Relaxed point defects in W2SiGe3 (P4mm)

Each is one defect in a periodic cell, named by the atoms that it adds and removes. Nearby atoms may have rearranged, and its site needn't be the most stable one. Unless it was free, the lattice is the bulk crystal's, which may come from another functional.

P in place of one W atom (Ge24PSi8W15), relaxed in r2SCAN:
48
Lattice="-6.5893 -6.5893 0 6.5893 -6.5893 0 0 6.5893 8.0934" pbc="T T T"
W 3.307 -9.861 0.004
W -3.282 -6.606 0.004
W -0.016 -6.592 0.031
W 3.287 -6.597 0.031
W -0.016 -3.286 0.031
W 3.287 -3.281 0.03
W 0.009 -9.9 0.055
W 0.009 0.021 0.055
Si -4.89 -4.94 1.179
Si -1.623 -8.268 1.279
Si 1.63 -8.229 1.309
Si -1.656 -4.939 1.289
Si 1.635 -4.939 1.273
Si 4.937 -4.939 1.317
Si -1.623 -1.61 1.279
Si 1.63 -1.649 1.309
Ge -3.249 -6.747 2.599
Ge -3.25 -3.131 2.599
Ge -0.05 -9.851 2.7
Ge -0.019 -6.59 2.655
Ge 3.284 -6.581 2.663
Ge -0.019 -3.288 2.656
Ge 3.284 -3.297 2.663
Ge -0.051 -0.027 2.7
P -4.409 -4.939 3.487
W -1.674 -8.222 4
W 1.61 -8.195 4.019
W -1.703 -4.939 4.016
W 1.626 -4.939 3.988
W 4.932 -4.94 4.006
W -1.674 -1.656 4
W 1.61 -1.682 4.019
Ge -0.038 -6.584 5.338
Ge -0.037 -3.295 5.339
Ge 3.301 -3.284 5.34
Ge -3.288 -0.005 5.341
Ge 0.052 0.058 5.289
Ge 0.051 3.243 5.288
Ge -3.313 -3.245 5.37
Ge 3.276 -0.043 5.37
Ge 1.653 -4.939 6.745
Ge -1.673 -4.939 6.805
Ge 1.629 -1.654 6.797
Ge 4.957 -1.656 6.761
Ge -4.961 -1.635 6.798
Ge -1.631 -1.633 6.761
Ge -1.648 1.65 6.784
Ge 1.632 1.651 6.774

P in place of one Ge atom (Ge23PSi8W16), relaxed in r2SCAN:
48
Lattice="-6.5893 -6.5893 0 6.5893 -6.5893 0 0 6.5893 8.0934" pbc="T T T"
W 0 -9.887 0.006
W -3.297 -6.589 0.006
W 0 -6.589 0.017
W 3.297 -6.589 0.006
W -3.295 -3.295 0.011
W 0 -3.292 0.006
W 3.295 -3.295 0.011
W 0 0 0.076
Si -1.649 -8.238 1.281
Si 1.649 -8.238 1.281
Si -4.94 -4.94 1.289
Si -1.649 -4.941 1.281
Si 1.649 -4.941 1.281
Si 4.94 -4.94 1.289
Si -1.649 -1.649 1.289
Si 1.649 -1.649 1.289
Ge 0 -9.874 2.643
Ge -3.285 -6.589 2.643
Ge 3.285 -6.589 2.643
Ge 0 -3.304 2.643
Ge 0 -6.589 2.652
Ge -3.295 -3.295 2.654
Ge 3.295 -3.295 2.654
P 0 0 2.693
W -4.978 -4.978 3.948
W 4.978 -4.978 3.948
W -1.611 -1.611 3.948
W 1.611 -1.611 3.948
W -1.652 -8.241 3.987
W 1.652 -8.241 3.987
W -1.652 -4.938 3.987
W 1.652 -4.938 3.987
Ge 0 -6.589 5.316
Ge -3.295 -3.295 5.306
Ge 0 -3.29 5.304
Ge 3.295 -3.295 5.306
Ge -3.29 0 5.304
Ge 0 0 5.347
Ge 3.29 0 5.304
Ge 0 3.29 5.304
Ge -1.643 -4.947 6.777
Ge 1.643 -4.947 6.777
Ge -1.651 -1.651 6.77
Ge 1.651 -1.651 6.77
Ge -4.947 -1.643 6.777
Ge 4.947 -1.643 6.777
Ge -1.651 1.651 6.77
Ge 1.651 1.651 6.77

P in place of one Si atom (Ge24PSi7W16), relaxed in r2SCAN:
48
Lattice="-6.5893 -6.5893 0 6.5893 -6.5893 0 0 6.5893 8.0934" pbc="T T T"
W -3.29 -9.88 0.008
W 0.021 -9.905 0.027
W -6.568 -6.568 0.027
W -3.316 -6.568 0.027
W -0.004 -6.594 0.008
W 3.299 -6.594 0.008
W -3.316 -3.316 0.027
W -0.004 -3.29 0.008
P -4.942 -4.942 1.239
Si -1.647 -8.237 1.278
Si 1.647 -8.228 1.29
Si -1.639 -4.942 1.29
Si 1.647 -4.942 1.283
Si 4.933 -4.942 1.29
Si 1.647 -1.656 1.29
Si -1.647 -1.647 1.278
Ge -0.018 -9.866 2.661
Ge -3.277 -6.607 2.661
Ge 0 -6.589 2.652
Ge 3.294 -6.589 2.652
Ge -3.277 -3.277 2.661
Ge 0 -3.295 2.652
Ge 3.294 -3.295 2.652
Ge -0.018 -0.018 2.661
W -1.647 -8.237 3.986
W 1.647 -8.24 3.985
W -4.942 -4.942 3.962
W -1.651 -4.942 3.985
W 1.647 -4.942 3.973
W 4.945 -4.942 3.985
W -1.647 -1.647 3.986
W 1.647 -1.644 3.985
Ge -0.005 -6.594 5.307
Ge -3.3 -3.3 5.311
Ge -0.005 -3.29 5.307
Ge 3.299 -3.29 5.307
Ge -3.29 -0.005 5.307
Ge 0.006 0.006 5.311
Ge 3.289 0.006 5.311
Ge 0.006 3.289 5.311
Ge 1.647 -4.942 6.712
Ge -1.645 -4.942 6.772
Ge -4.942 -1.645 6.772
Ge -1.647 -1.647 6.767
Ge 1.647 -1.65 6.772
Ge 4.942 -1.647 6.767
Ge -1.65 1.647 6.772
Ge 1.647 1.647 6.766
